Relaxed structures: P21/m PbTi3O7(001) on F-43m BeS(111)A

3 cells of PbTi3O7(001) on 8 of BeS(111)A, with [100] along [10-1]; the film is strained by +4.5% and +4.3% in the plane and −3.4% along its normal. The learned potential PET-MAD placed the film on the substrate, for up to three pairs of terminations. DFT then relaxed up to 6 Å on each side of the interface, with the rest of the substrate held and the rest of the film rigid, and the same atoms of each slab alone.

The interface (Be64O84Pb12S64Ti36), relaxed in r2SCAN+rVV10:
260
Lattice="6.8798 0 0 0 11.9161 0 0 0 56" pbc="T T F"
S 1.736 1 6.768
S 5.148 0.998 6.767
S 3.438 3.955 6.767
S 1.708 6.956 6.767
S 5.176 6.958 6.768
S 6.878 9.913 6.767
Be 3.443 1.986 7.547
Be 0.003 7.944 7.547
Be 0.001 1.561 7.61
Be 2.085 5.174 7.612
Be 4.793 5.174 7.608
Be 3.441 7.519 7.61
Be 1.353 11.132 7.608
Be 5.525 11.132 7.612
S -0.001 2.005 9.63
S 1.702 4.955 9.633
S 5.176 4.955 9.629
S 3.439 7.963 9.63
S 1.736 10.913 9.629
S 5.142 10.913 9.633
S 3.44 1.985 9.656
S 0 7.943 9.656
Be 0 -0.001 10.347
Be 3.438 0.021 10.339
Be 1.738 2.967 10.34
Be 5.141 2.969 10.339
Be 3.44 5.957 10.347
Be 6.878 5.979 10.339
Be 1.701 8.927 10.339
Be 5.178 8.925 10.34
S 0 0 12.437
S 3.44 0 12.437
S 1.72 2.979 12.437
S 5.16 2.979 12.437
S 0 5.958 12.437
S 3.44 5.958 12.437
S 1.72 8.937 12.437
S 5.16 8.937 12.437
Be 1.72 0.993 13.139
Be 5.16 0.993 13.139
Be 0 3.972 13.139
Be 3.44 3.972 13.139
Be 1.72 6.951 13.139
Be 5.16 6.951 13.139
Be 0 9.93 13.139
Be 3.44 9.93 13.139
S 1.72 0.993 15.245
S 5.16 0.993 15.245
S 0 3.972 15.245
S 3.44 3.972 15.245
S 1.72 6.951 15.245
S 5.16 6.951 15.245
S 0 9.93 15.245
S 3.44 9.93 15.245
Be 0 1.986 15.947
Be 3.44 1.986 15.947
Be 1.72 4.965 15.947
Be 5.16 4.965 15.947
Be 0 7.944 15.947
Be 3.44 7.944 15.947
Be 1.72 10.923 15.947
Be 5.16 10.923 15.947
S 0 1.986 18.054
S 3.44 1.986 18.054
S 1.72 4.965 18.054
S 5.16 4.965 18.054
S 0 7.944 18.054
S 3.44 7.944 18.054
S 1.72 10.923 18.054
S 5.16 10.923 18.054
Be 0 0 18.756
Be 3.44 0 18.756
Be 1.72 2.979 18.756
Be 5.16 2.979 18.756
Be 0 5.958 18.756
Be 3.44 5.958 18.756
Be 1.72 8.937 18.756
Be 5.16 8.937 18.756
S 0 0 20.863
S 3.44 0 20.863
S 1.72 2.979 20.863
S 5.16 2.979 20.863
S 0 5.958 20.863
S 3.44 5.958 20.863
S 1.72 8.937 20.863
S 5.16 8.937 20.863
Be 1.72 0.993 21.565
Be 5.16 0.993 21.565
Be 0 3.972 21.565
Be 3.44 3.972 21.565
Be 1.72 6.951 21.565
Be 5.16 6.951 21.565
Be 0 9.93 21.565
Be 3.44 9.93 21.565
S 1.725 6.949 23.636
S 5.157 6.901 23.65
S 3.475 9.947 23.64
S 6.833 9.95 23.626
S 1.707 0.999 23.682
S 5.153 0.998 23.701
S 3.479 3.965 23.721
S 6.865 3.985 23.708
Be 3.461 7.954 24.248
Be 6.859 7.957 24.219
Be 1.742 4.953 24.328
Be 1.71 10.882 24.265
Be 6.853 2.003 24.409
Be 3.44 1.965 24.467
Be 5.176 4.963 24.545
Be 5.154 10.974 24.469
S 3.495 7.975 26.327
S 6.825 7.996 26.269
S 1.686 10.725 26.286
S 1.745 4.938 26.42
S 6.868 2.017 26.535
S 3.483 1.953 26.563
Be 1.781 2.905 26.75
Be 5.169 9.043 26.696
S 5.141 11.027 26.727
S 5.223 5.118 26.887
Be 1.698 8.707 27.089
Be 3.029 0.041 27.227
Be 3.238 6.131 27.246
Be 0.282 0.016 27.258
Be 0.222 6.191 27.254
Be 6.161 3.51 27.906
S 1.641 7.119 28.609
S 1.61 0.178 28.825
O 6.749 3.613 29.246
O 5.779 7.745 30.195
O 5.755 11.517 30.259
Pb 4.388 9.644 30.35
Pb 4.039 1.289 30.464
Pb 4.161 6.06 30.469
Ti 0.618 3.631 30.96
Ti 0.585 11.607 31.031
Ti 0.587 7.599 31.077
O 2.371 3.64 31.181
O 0.31 5.621 31.247
O 0.313 1.689 31.29
O 0.534 9.622 31.292
O 2.541 7.501 31.385
O 2.569 11.729 31.461
O 4.806 9.597 32.588
O 4.705 1.605 32.667
O 4.719 5.739 32.661
O 6.641 3.66 32.751
O 6.84 7.617 32.831
O 6.815 11.6 32.862
Ti 6.503 1.678 33.071
Ti 6.52 5.596 33.07
Ti 6.597 9.647 33.077
Pb 3.225 3.67 33.394
Pb 3.324 7.68 33.522
Pb 3.345 11.605 33.559
O 1.598 1.747 33.801
O 1.595 5.575 33.8
O 1.635 9.611 33.815
O 6.276 1.662 35.024
O 6.274 5.636 35.016
O 6.283 9.605 35.006
Ti 1.387 1.726 35.594
Ti 1.387 5.698 35.594
Ti 1.387 9.67 35.594
O 3.409 1.677 35.785
O 3.409 5.649 35.785
O 3.409 9.621 35.785
O 1.315 3.635 35.945
O 1.315 7.607 35.945
O 1.315 11.579 35.945
Ti 5.044 1.597 36.476
Ti 5.044 5.569 36.476
Ti 5.044 9.541 36.476
O 5.286 3.64 36.877
O 5.286 7.612 36.877
O 5.286 11.584 36.877
O 0.466 1.652 37.438
O 0.466 5.624 37.438
O 0.466 9.596 37.438
Ti 0.707 3.699 37.834
Ti 0.707 7.671 37.834
Ti 0.707 11.643 37.834
O 4.436 1.66 38.366
O 4.436 5.632 38.366
O 4.436 9.604 38.366
O 2.347 3.623 38.522
O 2.347 7.595 38.522
O 2.347 11.567 38.522
Ti 4.357 3.558 38.715
Ti 4.357 7.53 38.715
Ti 4.357 11.502 38.715
O 6.355 3.639 39.308
O 6.355 7.611 39.308
O 6.355 11.583 39.308
O 4.112 3.626 40.503
O 4.112 7.598 40.503
O 4.112 11.57 40.503
Pb 2.342 1.678 40.729
Pb 2.342 5.65 40.729
Pb 2.342 9.622 40.729
Ti 6.047 3.71 41.255
Ti 6.047 7.682 41.255
Ti 6.047 11.654 41.255
O 5.819 1.634 41.509
O 5.819 5.606 41.509
O 5.819 9.578 41.509
O 0.976 3.599 41.669
O 0.976 7.571 41.669
O 0.976 11.543 41.669
O 3.186 1.706 42.897
O 3.186 5.678 42.897
O 3.186 9.65 42.897
O 5.221 3.665 43.054
O 5.221 7.637 43.054
O 5.221 11.609 43.054
Ti 4.999 1.576 43.304
Ti 4.999 5.548 43.304
Ti 4.999 9.52 43.304
Pb 1.825 3.583 43.839
Pb 1.825 7.555 43.839
Pb 1.825 11.527 43.839
O 0.047 1.68 44.063
O 0.047 5.652 44.063
O 0.047 9.624 44.063
O 4.764 1.634 45.309
O 4.764 5.606 45.309
O 4.764 9.578 45.309
O 1.809 1.641 45.878
Ti 6.698 1.708 45.892
O 1.809 5.613 45.878
Ti 6.698 5.68 45.892
O 1.809 9.585 45.878
Ti 6.698 9.652 45.892
O 6.72 3.618 46.287
O 6.72 7.59 46.287
O 6.72 11.562 46.287
Ti 3.391 1.632 46.576
Ti 3.391 5.604 46.576
Ti 3.391 9.576 46.576
O 3.514 3.621 46.879
O 3.514 7.593 46.879
O 3.514 11.565 46.879
O 6.471 1.634 47.857
O 6.471 5.606 47.857
O 6.471 9.578 47.857
Ti 6.63 3.635 48.274
Ti 6.63 7.608 48.274
Ti 6.63 11.58 48.274
O 3.259 1.636 48.462
O 3.259 5.608 48.462
O 3.259 9.58 48.462
Ti 3.286 3.618 48.706
Ti 3.286 7.59 48.706
Ti 3.286 11.562 48.706
O 1.382 3.628 49.048
O 1.382 7.6 49.048
O 1.382 11.572 49.048
O 5.032 3.627 49.268
O 5.032 7.599 49.268
O 5.032 11.571 49.268
